Relaxed point defects in In2ZnSnAs4 (I-42m)

Each is one defect in a periodic cell, named by the atoms that it adds and removes. Nearby atoms may have rearranged, and its site needn't be the most stable one. Unless it was free, the lattice is the bulk crystal's, which may come from another functional.

One interstitial As atom (As25In12Sn6Zn6, charge -2, atomic moments summing to 0.6 μB), loosely relaxed in r2SCAN:
49
Lattice="2.9919 -8.9757 -6.0032 2.9919 8.9757 -6.0032 8.9757 -2.9919 6.0032" pbc="T T T"
In 6.109 -2.894 -8.813
As 4.528 -4.416 -7.305
As 7.706 -1.49 -7.301
As 4.481 1.675 -7.298
Zn 9.068 -3.06 -5.987
Zn 3.033 -2.979 -5.955
Sn 6.029 0.028 -5.961
Zn 8.945 2.967 -5.959
Zn 3.014 8.961 -5.986
Sn 6.034 -6 -5.892
Sn 5.92 5.972 -5.935
As 10.531 -1.666 -4.586
As 4.234 4.476 -4.595
As 4.464 -7.587 -4.499
As 7.63 -4.435 -4.515
As 4.454 -1.539 -4.522
As 7.524 1.575 -4.491
As 13.714 -4.268 -4.299
As 11.954 -6.013 -4.137
In 9.079 -0.087 -3.13
In 5.867 3.119 -3.108
In 6.134 -8.942 -2.953
In 3.025 -5.979 -2.981
In 9.192 -5.929 -3.019
In 5.996 -3.035 -2.982
In 2.943 0.012 -3
In 12.079 -2.898 -2.839
As 7.375 4.586 -1.566
As 7.498 -1.477 -1.527
As 10.515 1.389 -1.544
As 4.497 1.512 -1.514
As 10.639 -10.519 -1.388
As 4.536 -4.543 -1.387
As 1.411 -1.45 -1.44
As 7.481 -7.333 -1.343
As 10.57 -4.466 -1.303
Sn 8.25 2.303 -0.477
Zn 6.183 0.204 -0.35
Sn 9.024 -8.988 0.002
Zn 11.851 0.034 -0.008
Sn 8.949 -2.967 0.073
As 4.576 -1.379 1.317
As 10.556 -7.413 1.464
As 7.356 -4.516 1.467
As 10.493 -1.383 1.467
As 6.695 0.706 1.934
In 8.948 -5.965 2.977
In 5.991 -2.864 3.011
In 9.035 0.197 2.979

One interstitial Sn atom (As24In12Sn7Zn6, charge +4), loosely relaxed in r2SCAN:
49
Lattice="2.9919 -8.9757 -6.0032 2.9919 8.9757 -6.0032 8.9757 -2.9919 6.0032" pbc="T T T"
In 6.008 -2.955 -9.008
In 8.95 -0.034 -9.024
As 4.418 1.601 -7.469
As 4.538 -4.422 -7.415
As 7.511 -1.525 -7.426
Zn 3.007 -8.903 -5.981
Sn 6.021 -6.017 -5.974
Zn 3.015 -3.093 -6.034
Zn 8.941 -2.915 -6.026
Sn 5.949 0.041 -6.049
Zn 8.971 2.938 -6.04
Zn 3.123 3.031 -6.007
Sn 6 5.969 -5.998
As 4.33 -1.5 -4.662
As 4.453 -7.541 -4.561
As 7.557 -4.392 -4.602
As 10.446 -1.596 -4.605
As 7.473 1.604 -4.614
As 13.589 -4.327 -4.515
As 4.427 4.459 -4.544
In 5.787 -3.079 -3.2
In 8.963 0.005 -3.245
In 3.049 -5.994 -2.987
In 11.978 -2.955 -2.989
In 5.978 3.018 -3.016
In 8.779 -5.896 -2.87
In 3.107 -0.134 -2.811
As 10.626 -4.667 -1.505
As 7.456 -1.582 -1.467
As 7.33 4.649 -1.476
As 10.502 -10.579 -1.416
As 7.376 -7.492 -1.421
As 4.581 -4.54 -1.413
As 1.387 -1.456 -1.368
As 4.613 1.45 -1.418
As 10.469 1.559 -1.44
Sn 8.987 -8.984 -0.009
Sn 8.989 -3.295 -0.01
Zn 5.889 -0.047 0.021
Sn 8.957 -0.009 -0.015
Sn 8.966 3.3 0.005
As 10.596 -7.483 1.407
As 10.502 -1.533 1.418
As 7.345 -4.667 1.483
As 4.545 -1.458 1.457
As 7.476 1.54 1.466
In 9.157 -5.929 2.859
In 5.983 -2.993 2.989
In 8.987 0.009 3.223

One interstitial Sn atom (As24In12Sn7Zn6, charge +2), loosely relaxed in r2SCAN:
49
Lattice="2.9919 -8.9757 -6.0032 2.9919 8.9757 -6.0032 8.9757 -2.9919 6.0032" pbc="T T T"
Zn 6.024 -0.056 -11.944
In 6.178 -2.808 -8.793
As 4.527 1.488 -7.54
As 4.442 -4.458 -7.443
As 7.682 -1.389 -7.312
Zn 3.106 2.848 -6.201
Sn 6.011 -6.011 -6.006
Zn 8.956 -2.948 -5.911
Sn 5.996 0.046 -5.945
Sn 11.924 0.026 -5.948
As 4.425 -7.535 -4.571
As 7.558 -4.453 -4.564
As 13.505 -4.482 -4.58
As 4.443 -1.587 -4.594
As 4.432 4.488 -4.601
As 10.411 -1.547 -4.511
As 7.559 1.605 -4.544
In 6.045 -8.883 -3.022
In 9.014 -5.992 -3.003
In 3.038 -5.939 -3.029
In 5.99 -3.02 -3.021
In 11.964 -3.026 -3.013
In 3.044 -0.049 -2.997
In 8.913 -0.033 -2.998
In 5.915 2.957 -3.037
As 7.208 4.698 -1.561
As 10.464 1.481 -1.494
As 7.449 -7.375 -1.417
As 10.546 -4.552 -1.436
As 4.565 -4.546 -1.427
As 7.385 -1.458 -1.438
As 1.434 -1.414 -1.44
As 4.561 1.41 -1.437
As 10.38 -10.702 -1.261
Sn 8.763 3.158 -0.208
Zn 5.995 -5.965 -0.005
Zn 11.965 -5.983 -0.025
Sn 8.938 -3.026 -0.042
Sn 3.035 -2.937 -0.046
Zn 6.007 -0.003 -0.019
As 10.549 -7.409 1.431
As 7.413 -4.558 1.444
As 10.523 -1.503 1.436
As 4.556 -1.377 1.42
As 7.458 1.387 1.442
Sn 10.517 1.424 1.477
In 5.94 -2.989 2.932
In 9.013 -5.957 2.987
In 8.816 -0.266 3.218

One interstitial Sn atom (As24In12Sn7Zn6, charge +3, atomic moments summing to 0.6 μB), relaxed in r2SCAN:
49
Lattice="2.9919 -8.9757 -6.0032 2.9919 8.9757 -6.0032 8.9757 -2.9919 6.0032" pbc="T T T"
In 5.993 -2.967 -9.006
In 8.958 -0.028 -9.025
In 6.006 2.965 -8.996
As 4.405 1.577 -7.454
As 4.506 -4.416 -7.408
As 7.513 -1.533 -7.437
Zn 3.02 -8.928 -5.986
Sn 6.014 -6.007 -5.984
Zn 3.017 -3.059 -6.014
Zn 8.945 -2.923 -6.028
Sn 5.954 0.021 -6.039
Zn 8.966 2.947 -6.043
Zn 3.097 3.025 -6.001
Sn 5.994 5.961 -5.999
As 4.448 -7.54 -4.564
As 7.565 -4.404 -4.599
As 10.437 -1.586 -4.604
As 4.379 -1.533 -4.621
As 7.481 1.597 -4.616
As 13.577 -4.34 -4.525
As 4.422 4.451 -4.544
In 8.96 0.011 -3.216
In 5.837 -3.099 -3.149
In 11.963 -2.966 -2.993
In 5.981 3.013 -3.016
In 8.822 -5.902 -2.887
In 3.106 -0.112 -2.851
As 10.61 -4.636 -1.473
As 7.417 -1.563 -1.506
As 10.517 1.564 -1.486
As 7.346 4.64 -1.477
As 10.512 -10.578 -1.412
As 7.381 -7.476 -1.426
As 4.551 -4.567 -1.423
As 1.419 -1.447 -1.384
As 4.602 1.458 -1.423
Sn 8.985 -8.98 -0.01
Sn 8.984 -3.239 -0.008
Zn 5.897 -0.038 0.005
Sn 8.97 -0.005 -0.005
Sn 8.966 3.254 -0.003
As 10.586 -7.466 1.41
As 4.543 -1.455 1.443
As 7.354 -4.641 1.457
As 10.549 -1.542 1.479
As 7.418 1.543 1.485
In 9.13 -5.915 2.877
In 5.987 -2.988 2.983
In 8.988 0.004 3.196

One interstitial Sn atom (As24In12Sn7Zn6, charge +1, atomic moments summing to 0.6 μB), loosely relaxed in r2SCAN:
49
Lattice="2.9919 -8.9757 -6.0032 2.9919 8.9757 -6.0032 8.9757 -2.9919 6.0032" pbc="T T T"
Zn 6.035 -0.077 -11.918
In 6.174 -2.813 -8.795
As 4.524 1.5 -7.529
As 4.445 -4.463 -7.439
As 7.689 -1.392 -7.313
Sn 6.01 -6.015 -6.008
Sn 6.002 0.047 -5.954
Zn 8.946 -2.944 -5.909
Sn 11.931 0.01 -5.946
As 4.437 -7.536 -4.557
As 7.569 -4.462 -4.56
As 13.511 -4.499 -4.57
As 4.447 -1.589 -4.595
As 4.404 4.49 -4.609
As 10.407 -1.554 -4.504
As 7.551 1.61 -4.533
In 6.058 -8.892 -3.018
In 9.015 -6.02 -3.002
In 3.038 -5.936 -3.025
In 5.998 -3.02 -3.026
In 11.981 -3.03 -3.017
In 3.036 -0.063 -3.001
In 8.938 -0.014 -2.991
In 5.898 2.986 -3.046
As 7.157 4.784 -1.623
As 10.502 1.482 -1.493
As 7.444 -7.378 -1.398
As 10.547 -4.558 -1.444
As 4.571 -4.539 -1.425
As 7.397 -1.452 -1.443
As 1.445 -1.423 -1.426
As 4.564 1.411 -1.449
As 10.392 -10.729 -1.234
Sn 8.703 3.177 -0.257
Zn 12.057 -0.157 -0.19
Zn 5.982 -5.968 0.003
Zn 11.972 -5.988 -0.038
Sn 8.941 -3.038 -0.042
Sn 3.045 -2.938 -0.014
Zn 6.021 0.012 -0.034
As 10.561 -7.407 1.419
As 7.41 -4.558 1.448
As 10.511 -1.521 1.448
As 4.585 -1.339 1.406
As 7.458 1.354 1.473
Sn 10.488 1.441 1.454
In 5.941 -2.964 2.922
In 9.024 -5.964 2.983
In 8.8 -0.276 3.223

One interstitial In atom (As24In13Sn6Zn6, charge +3), loosely relaxed in r2SCAN:
49
Lattice="2.9919 -8.9757 -6.0032 2.9919 8.9757 -6.0032 8.9757 -2.9919 6.0032" pbc="T T T"
In 5.998 -2.969 -9.008
In 8.959 -0.028 -9.028
In 6.015 2.973 -8.987
As 4.406 1.585 -7.45
As 4.508 -4.418 -7.412
As 7.515 -1.531 -7.437
Zn 3.009 -8.922 -5.99
Sn 6.01 -6.013 -5.985
Zn 3.015 -3.063 -6.015
Zn 8.946 -2.924 -6.026
Sn 5.956 0.025 -6.039
Zn 8.969 2.947 -6.033
Zn 3.072 3.021 -6.004
Sn 5.994 5.968 -6.006
As 4.443 -7.541 -4.563
As 7.566 -4.413 -4.604
As 10.434 -1.587 -4.596
As 4.372 -1.528 -4.628
As 7.484 1.592 -4.606
As 4.42 4.449 -4.555
As 13.578 -4.345 -4.526
In 5.848 -3.083 -3.157
In 8.963 0.008 -3.193
In 11.972 -2.966 -2.993
In 5.976 3.015 -3.019
In 8.834 -5.919 -2.894
In 3.095 -0.104 -2.856
As 10.609 -4.638 -1.476
As 7.432 -1.559 -1.479
As 10.499 1.553 -1.465
As 7.345 4.636 -1.476
As 10.506 -10.571 -1.417
As 7.383 -7.476 -1.426
As 4.568 -4.553 -1.422
As 1.406 -1.446 -1.389
As 4.599 1.453 -1.425
Sn 8.98 -8.984 -0.007
Sn 8.985 -3.231 -0.006
Zn 5.919 -0.027 0.008
In 8.973 -0.008 -0.011
Sn 8.966 3.249 -0.003
As 10.583 -7.473 1.413
As 4.547 -1.448 1.438
As 7.358 -4.639 1.466
As 10.524 -1.531 1.466
As 7.446 1.53 1.468
In 9.124 -5.932 2.882
In 5.981 -2.985 2.984
In 8.986 0.006 3.185

One interstitial In atom (As24In13Sn6Zn6, charge +2, atomic moments summing to 0.6 μB), relaxed in r2SCAN:
49
Lattice="2.9919 -8.9757 -6.0032 2.9919 8.9757 -6.0032 8.9757 -2.9919 6.0032" pbc="T T T"
In 5.987 -2.975 -9.007
In 8.964 -0.02 -9.026
In 5.986 2.965 -8.996
As 4.488 -4.418 -7.411
As 7.519 -1.536 -7.442
As 4.397 1.564 -7.445
Zn 3.022 -8.936 -5.994
Sn 6.015 -6.003 -5.992
Zn 3.012 -3.047 -6.015
Zn 8.951 -2.934 -6.027
Sn 5.955 0.009 -6.029
Zn 3.054 3.009 -5.998
Zn 8.957 2.956 -6.035
Sn 5.987 5.961 -5.999
As 4.442 -7.536 -4.565
As 7.569 -4.414 -4.594
As 4.398 -1.558 -4.607
As 10.428 -1.577 -4.598
As 7.485 1.591 -4.608
As 4.412 4.438 -4.551
As 13.571 -4.352 -4.536
In 8.958 0.015 -3.173
In 5.876 -3.098 -3.12
In 11.957 -2.976 -2.998
In 5.975 3.01 -3.013
In 8.858 -5.917 -2.906
In 3.106 -0.099 -2.884
As 10.594 -4.617 -1.456
As 7.395 -1.54 -1.515
As 10.542 1.558 -1.502
As 7.36 4.627 -1.475
As 10.516 -10.568 -1.416
As 7.383 -7.459 -1.424
As 4.538 -4.574 -1.43
As 1.439 -1.436 -1.395
As 4.602 1.45 -1.421
Sn 8.982 -8.976 -0.011
Sn 8.977 -3.187 -0.008
Zn 5.932 -0.028 0
In 8.986 -0.008 -0.004
Sn 8.969 3.206 -0.006
As 10.574 -7.453 1.413
As 7.362 -4.622 1.444
As 4.546 -1.447 1.433
As 10.564 -1.537 1.51
As 7.406 1.533 1.492
In 9.105 -5.909 2.897
In 5.987 -2.984 2.98
In 8.991 0.002 3.156

Zn in place of one As atom (As23In12Sn6Zn7, charge +1), loosely relaxed in r2SCAN:
48
Lattice="2.9919 -8.9757 -6.0032 2.9919 8.9757 -6.0032 8.9757 -2.9919 6.0032" pbc="T T T"
In 6.02 -2.967 -9.044
In 8.873 -0.033 -8.809
In 5.954 2.888 -8.809
As 4.44 -4.354 -7.525
As 7.499 -1.635 -7.333
As 4.356 1.487 -7.339
Sn 5.932 -6.01 -6.154
Zn 8.998 -3.048 -5.955
Sn 5.967 -0.034 -5.931
Sn 11.964 -0.004 -5.942
Zn 4.475 -7.539 -4.65
As 7.489 -4.482 -4.622
As 13.512 -4.411 -4.552
As 4.394 -1.601 -4.55
As 7.581 1.555 -4.591
As 4.447 4.443 -4.588
As 10.394 -1.576 -4.537
In 8.947 -5.99 -3.053
In 6.056 3.031 -3.062
In 6.002 -3.022 -3.04
In 11.929 -3.017 -2.969
In 8.962 -0.002 -2.986
In 3.05 0.06 -3.036
As 4.621 1.495 -1.523
As 10.563 -10.445 -1.436
As 7.444 -7.413 -1.416
As 10.493 -4.599 -1.429
As 4.581 -4.549 -1.42
As 1.509 -1.39 -1.447
As 7.386 -1.443 -1.438
As 10.555 1.446 -1.449
As 7.437 4.59 -1.448
Zn 11.747 5.776 -0.22
Zn 5.97 0.05 -0.058
Zn 6.026 -5.973 0.008
Zn 11.983 -6.003 -0.039
Sn 3.014 -2.971 0.018
Sn 8.973 -2.984 -0.019
Zn 11.939 0.038 0.03
Sn 8.979 2.998 -0.038
As 10.524 -1.429 1.427
As 4.49 -1.304 1.437
As 7.411 1.446 1.394
As 10.644 -7.488 1.471
As 7.43 -4.525 1.455
In 9.025 -5.982 3.005
In 5.982 -2.921 3.004
In 9.004 0.066 2.952

Zn in place of one As atom (As23In12Sn6Zn7, charge -1), loosely relaxed in r2SCAN:
48
Lattice="2.9919 -8.9757 -6.0032 2.9919 8.9757 -6.0032 8.9757 -2.9919 6.0032" pbc="T T T"
In 5.983 -2.948 -9.061
In 8.707 0.27 -8.827
In 6.304 2.734 -8.815
As 4.46 -4.376 -7.504
As 7.511 -1.573 -7.396
As 4.435 1.515 -7.403
Sn 5.929 -5.959 -5.973
Zn 3.022 -3.048 -6.004
Zn 9.027 -2.976 -6.007
Sn 5.948 -0.054 -5.942
Zn 4.315 -7.671 -4.896
As 7.578 -4.38 -4.602
As 13.476 -4.444 -4.631
As 10.438 -1.549 -4.568
As 7.552 1.555 -4.593
As 4.421 4.449 -4.606
As 4.393 -1.592 -4.51
In 5.981 3 -3.051
In 8.969 -5.958 -3.025
In 6.024 -3.006 -2.998
In 11.977 -3.013 -3.001
In 2.988 0.036 -2.98
In 8.96 -0.011 -3.01
As 10.523 -10.564 -1.508
As 1.396 -1.467 -1.511
As 10.531 1.431 -1.471
As 4.547 1.502 -1.461
As 7.405 4.556 -1.475
As 7.487 -7.383 -1.364
As 10.544 -4.57 -1.404
As 7.393 -1.415 -1.406
As 4.615 -4.493 -1.334
Zn 11.873 5.872 -0.108
Sn 9.065 -9.003 0.008
Sn 8.975 -2.986 0
Sn 2.966 -2.919 -0.003
Zn 5.893 0.025 -0.015
Zn 11.96 0.021 -0.026
Sn 8.935 2.963 -0.028
Zn 6.066 -5.942 0.054
As 10.542 -1.418 1.42
As 7.371 1.408 1.416
As 10.766 -7.628 1.501
As 7.454 -4.528 1.497
As 4.35 -1.241 1.492
In 9.084 -6.103 2.937
In 5.886 -2.901 2.95
In 8.983 0.027 2.987

Zn in place of one As atom (As23In12Sn6Zn7, charge -3), relaxed in r2SCAN:
48
Lattice="2.9919 -8.9757 -6.0032 2.9919 8.9757 -6.0032 8.9757 -2.9919 6.0032" pbc="T T T"
In 5.997 -2.951 -8.987
As 4.469 -4.4 -7.443
As 7.593 -1.554 -7.414
As 4.424 1.593 -7.393
Zn 3.009 -2.999 -6.014
Zn 9.012 -2.979 -5.985
Sn 5.994 -0.01 -6.015
Zn 2.985 3 -5.973
Sn 5.876 -6.085 -5.876
Zn 4.304 -7.641 -4.628
As 7.571 -4.418 -4.615
As 13.514 -4.426 -4.592
As 10.464 -1.528 -4.577
As 7.569 1.572 -4.592
As 4.438 4.465 -4.573
As 4.438 -1.557 -4.548
In 5.862 -8.885 -3.14
In 3.062 -6.095 -3.126
In 8.914 -5.986 -2.993
In 5.999 -3.057 -3.009
In 12.002 -2.966 -2.982
In 3.013 0.016 -2.968
In 8.988 -0.003 -3.017
In 5.989 2.992 -3.023
As 7.387 -7.477 -1.458
As 4.501 -4.581 -1.46
As 10.538 -10.559 -1.428
As 10.538 -4.553 -1.447
As 1.408 -1.428 -1.445
As 7.417 -1.44 -1.447
As 10.526 1.446 -1.424
As 4.57 1.477 -1.437
As 7.433 4.545 -1.439
Zn 6.007 -5.97 -0.075
Sn 9.035 -8.907 -0.011
Sn 3.035 -2.953 -0.022
Sn 8.983 -2.993 -0.004
Zn 5.944 -0.024 -0.019
Sn 8.936 2.962 0.047
Zn 11.955 5.966 -0.004
As 7.4 -4.555 1.412
As 10.549 -7.369 1.479
As 4.562 -1.438 1.474
As 10.523 -1.426 1.463
As 7.366 1.389 1.456
In 8.976 -5.966 2.983
In 5.996 -2.976 2.987
In 8.977 0.021 3.052

Zn in place of one As atom (As23In12Sn6Zn7, charge +2, atomic moments summing to 0.6 μB), loosely relaxed in r2SCAN:
48
Lattice="2.9919 -8.9757 -6.0032 2.9919 8.9757 -6.0032 8.9757 -2.9919 6.0032" pbc="T T T"
In 6.006 -3.002 -9.042
In 9.021 -0.135 -8.828
In 5.87 3.034 -8.838
As 4.427 -4.383 -7.463
As 7.49 -1.619 -7.372
As 4.38 1.494 -7.398
Sn 6.023 -5.934 -6.093
Zn 3.021 -2.964 -6.025
Zn 9.008 -3.022 -5.983
Sn 5.974 -0.009 -5.952
Sn 11.954 -0.014 -5.965
Zn 8.976 2.986 -5.996
Sn 5.983 5.984 -5.995
Zn 4.388 -7.601 -4.684
As 7.536 -4.432 -4.562
As 10.385 -1.564 -4.55
As 7.555 1.56 -4.574
As 4.431 4.42 -4.59
As 13.49 -4.448 -4.539
As 4.412 -1.567 -4.547
In 8.983 -5.986 -3.02
In 6.002 -2.976 -3.015
In 11.919 -3.013 -2.994
In 8.964 0.007 -2.995
In 3.035 0.056 -3.024
In 6.022 3.027 -3.037
As 10.55 1.445 -1.456
As 4.6 1.466 -1.463
As 10.56 -10.471 -1.434
As 7.434 -7.405 -1.424
As 10.514 -4.572 -1.417
As 4.582 -4.538 -1.434
As 1.49 -1.398 -1.445
As 7.412 -1.428 -1.429
As 7.43 4.573 -1.442
Zn 11.731 5.75 -0.194
Sn 8.982 -2.975 -0.009
Zn 6.014 0.042 -0.038
Zn 11.948 0.026 -0.007
Sn 8.965 2.974 -0.036
As 10.592 -7.434 1.416
As 7.419 -4.535 1.42
As 4.536 -1.365 1.395
As 10.547 -1.423 1.423
As 7.421 1.435 1.427
In 8.989 -5.967 2.996
In 5.992 -2.965 3.001
In 9.017 0.039 2.966

Zn in place of one As atom (As23In12Sn6Zn7, charge -2, atomic moments summing to 0.6 μB), relaxed in r2SCAN:
48
Lattice="2.9919 -8.9757 -6.0032 2.9919 8.9757 -6.0032 8.9757 -2.9919 6.0032" pbc="T T T"
In 5.989 -2.947 -9.022
In 8.8 0.187 -8.985
In 6.15 2.807 -8.977
As 4.471 -4.389 -7.464
As 7.557 -1.559 -7.409
As 4.42 1.548 -7.392
Zn 3.016 -3.016 -6.005
Zn 9.02 -2.981 -6.002
Sn 5.974 -0.033 -5.98
Sn 5.917 -6.034 -5.933
Zn 4.315 -7.65 -4.748
As 7.576 -4.4 -4.611
As 13.498 -4.436 -4.619
As 10.451 -1.54 -4.576
As 7.564 1.56 -4.593
As 4.426 4.455 -4.587
As 4.421 -1.573 -4.524
In 8.948 -5.967 -3.01
In 6.012 -3.038 -3.001
In 11.991 -2.994 -2.997
In 3.001 0.021 -2.967
In 8.977 -0.009 -3.013
In 5.991 2.996 -3.04
As 10.516 -10.555 -1.474
As 1.391 -1.439 -1.469
As 4.572 1.482 -1.454
As 7.424 4.549 -1.459
As 7.443 -7.419 -1.409
As 10.545 -4.558 -1.426
As 4.548 -4.543 -1.403
As 7.409 -1.433 -1.426
As 10.529 1.44 -1.446
Sn 9.044 -8.95 -0.003
Zn 6.031 -5.954 -0.015
Sn 8.984 -2.99 -0.001
Sn 2.991 -2.94 -0.018
Zn 5.922 -0.012 -0.012
Zn 11.956 0.013 0.006
Sn 8.933 2.958 0.012
Zn 11.903 5.949 -0.048
As 7.426 -4.543 1.448
As 10.533 -1.423 1.449
As 7.37 1.393 1.441
As 10.643 -7.487 1.486
As 4.458 -1.357 1.475
In 9.026 -6.027 2.959
In 5.941 -2.944 2.958
In 8.983 0.027 3.027

Sn in place of one Zn atom (As24In12Sn7Zn5, charge +2), relaxed in r2SCAN:
48
Lattice="2.9919 -8.9757 -6.0032 2.9919 8.9757 -6.0032 8.9757 -2.9919 6.0032" pbc="T T T"
Sn 5.984 0.004 -12
In 6.044 -3.027 -8.963
In 9.018 -0.062 -8.951
In 5.92 3.039 -8.955
As 4.415 -4.409 -7.426
As 7.54 -1.561 -7.406
As 4.423 1.556 -7.417
Sn 6.031 -5.94 -6.048
Zn 8.967 -3 -5.995
Sn 5.983 0.003 -5.989
Sn 11.926 0.039 -5.956
Zn 8.956 2.976 -6.024
Sn 6.018 5.946 -5.954
As 7.545 -4.418 -4.553
As 4.424 -1.563 -4.567
As 10.387 -1.562 -4.572
As 7.546 1.562 -4.572
As 4.417 4.407 -4.568
As 4.509 -7.457 -4.473
As 13.438 -4.508 -4.481
In 11.892 2.958 -3.052
In 8.979 -5.979 -3.007
In 5.983 -2.981 -3.003
In 11.917 -2.933 -2.958
In 8.953 -0.005 -3.007
In 3.04 0.06 -3.044
In 5.989 2.979 -3.013
In 8.936 5.913 -3.044
As 10.458 -10.455 -1.524
As 1.504 -1.508 -1.522
As 7.42 -7.408 -1.441
As 10.527 -4.554 -1.434
As 4.554 -4.544 -1.438
As 7.411 -1.436 -1.436
As 4.57 1.429 -1.421
As 10.534 1.409 -1.44
As 7.392 4.549 -1.431
Sn 8.936 2.948 -0.062
Zn 11.967 -5.95 -0.006
Sn 8.971 -2.989 -0.018
Zn 6.01 -0.007 -0.008
Zn 11.969 -0.003 -0.007
As 10.542 -7.393 1.426
As 7.401 -4.558 1.393
As 4.567 -1.424 1.433
As 10.538 -1.435 1.413
As 7.409 1.431 1.438
In 9.042 0.043 2.949

In in place of one As atom (As23In13Sn6Zn6, charge -2), loosely relaxed in r2SCAN:
48
Lattice="2.9919 -8.9757 -6.0032 2.9919 8.9757 -6.0032 8.9757 -2.9919 6.0032" pbc="T T T"
In 6.001 -2.94 -9.018
In 5.974 3.001 -8.983
As 4.468 -4.379 -7.468
As 7.58 -1.587 -7.389
As 4.391 1.582 -7.368
Sn 5.961 -5.998 -5.968
Zn 3.02 -2.987 -6.016
Zn 9.025 -2.987 -5.974
Sn 5.998 -0.005 -6.012
In 4.278 -7.68 -4.599
As 7.588 -4.406 -4.589
As 13.491 -4.441 -4.612
As 4.44 -1.553 -4.555
As 10.459 -1.531 -4.571
As 7.571 1.566 -4.59
As 4.428 4.455 -4.579
In 5.994 -8.969 -2.993
In 8.941 -5.989 -2.994
In 5.997 -3.034 -3.012
In 12.001 -2.971 -2.992
In 3.012 0.021 -2.987
In 8.984 -0.005 -3.014
In 5.998 2.998 -3.039
As 10.5 -10.545 -1.474
As 1.417 -1.46 -1.492
As 4.585 1.474 -1.46
As 7.439 -7.448 -1.406
As 10.546 -4.55 -1.447
As 4.526 -4.532 -1.41
As 7.416 -1.437 -1.447
As 10.52 1.442 -1.431
As 7.423 4.543 -1.442
Zn 11.86 5.879 -0.141
Sn 9.043 -8.934 0.015
Zn 6.002 -5.974 -0.045
Sn 8.984 -2.991 -0.011
Sn 3.006 -2.944 -0.001
Zn 5.955 -0.014 -0.022
Zn 11.933 0.013 0.036
Sn 8.924 2.951 0.027
As 7.409 -4.552 1.408
As 10.551 -7.363 1.463
As 4.574 -1.442 1.458
As 10.513 -1.427 1.462
As 7.369 1.388 1.452
In 8.957 -5.987 2.965
In 5.979 -3.003 2.969
In 8.979 0.022 3.039

In in place of one As atom (As23In13Sn6Zn6, charge -1, atomic moments summing to 0.6 μB), relaxed in r2SCAN:
48
Lattice="2.9919 -8.9757 -6.0032 2.9919 8.9757 -6.0032 8.9757 -2.9919 6.0032" pbc="T T T"
In 5.989 -2.944 -9.046
In 8.959 0.067 -8.859
In 6.024 2.973 -8.84
As 4.473 -4.381 -7.483
As 7.543 -1.591 -7.388
As 4.385 1.542 -7.366
Sn 5.99 -5.969 -5.997
Zn 3.035 -3.003 -6.024
Zn 9.027 -2.987 -5.992
Sn 5.982 -0.022 -5.98
In 4.27 -7.692 -4.677
As 13.475 -4.453 -4.632
As 7.592 -4.394 -4.588
As 10.445 -1.541 -4.572
As 7.567 1.561 -4.59
As 4.422 4.446 -4.588
As 4.424 -1.568 -4.541
In 8.969 -5.974 -3.012
In 6.012 -3.013 -3.014
In 11.989 -2.994 -3.01
In 3.008 0.027 -2.989
In 8.977 -0.008 -3.011
In 5.996 2.999 -3.046
As 10.484 -10.539 -1.514
As 1.413 -1.463 -1.509
As 4.585 1.473 -1.468
As 7.415 4.548 -1.459
As 7.482 -7.395 -1.366
As 10.553 -4.558 -1.434
As 4.576 -4.497 -1.367
As 7.413 -1.432 -1.431
As 10.525 1.436 -1.45
Zn 11.81 5.859 -0.182
Sn 9.045 -8.971 0.017
Zn 6.02 -5.961 0.008
Sn 8.989 -2.989 -0.013
Sn 2.974 -2.937 0.002
Zn 5.947 -0.004 -0.021
Zn 11.928 0.021 0.024
Sn 8.92 2.949 -0.005
As 7.433 -4.538 1.438
As 10.523 -1.427 1.45
As 7.375 1.393 1.438
As 10.629 -7.454 1.463
As 4.49 -1.371 1.456
In 5.935 -2.976 2.947
In 8.999 -6.03 2.952
In 8.986 0.027 3.015

In in place of one Zn atom (As24In13Sn6Zn5, charge +1), relaxed in r2SCAN:
48
Lattice="2.9919 -8.9757 -6.0032 2.9919 8.9757 -6.0032 8.9757 -2.9919 6.0032" pbc="T T T"
In 5.982 0.003 -12.002
In 6.013 -3.026 -8.973
In 9.011 -0.031 -8.967
In 5.952 3.03 -8.966
As 4.421 -4.427 -7.42
As 7.546 -1.562 -7.425
As 4.424 1.557 -7.429
Sn 6.023 -5.953 -6.017
Zn 2.994 -2.973 -6.008
Zn 8.982 -2.988 -5.999
Sn 5.991 0.003 -6.003
Sn 11.945 0.031 -5.985
Zn 8.964 2.983 -6.013
Sn 6.002 5.958 -5.986
As 7.559 -4.409 -4.559
As 4.433 -1.559 -4.577
As 10.403 -1.554 -4.572
As 7.545 1.561 -4.569
As 4.416 4.413 -4.573
As 4.507 -7.46 -4.476
As 13.437 -4.512 -4.483
In 8.978 -5.981 -3.002
In 5.985 -2.986 -3.005
In 11.928 -2.962 -2.97
In 3.027 0.031 -3.035
In 8.964 -0.004 -3.004
In 5.982 2.986 -3.012
In 11.924 2.961 -3.041
In 8.938 5.948 -3.037
As 10.454 -10.457 -1.523
As 1.502 -1.511 -1.524
As 7.417 -7.404 -1.429
As 10.523 -4.551 -1.423
As 4.56 -4.546 -1.428
As 7.412 -1.435 -1.434
As 4.559 1.432 -1.427
As 10.53 1.42 -1.436
As 7.4 4.551 -1.436
Sn 8.965 -2.991 -0.004
Zn 5.992 -0.008 -0.009
Zn 11.965 -0.006 -0.007
Sn 8.939 2.961 -0.036
As 10.543 -7.409 1.426
As 7.401 -4.557 1.417
As 4.547 -1.427 1.424
As 10.533 -1.433 1.425
As 7.399 1.429 1.429
In 9.009 0.036 2.964
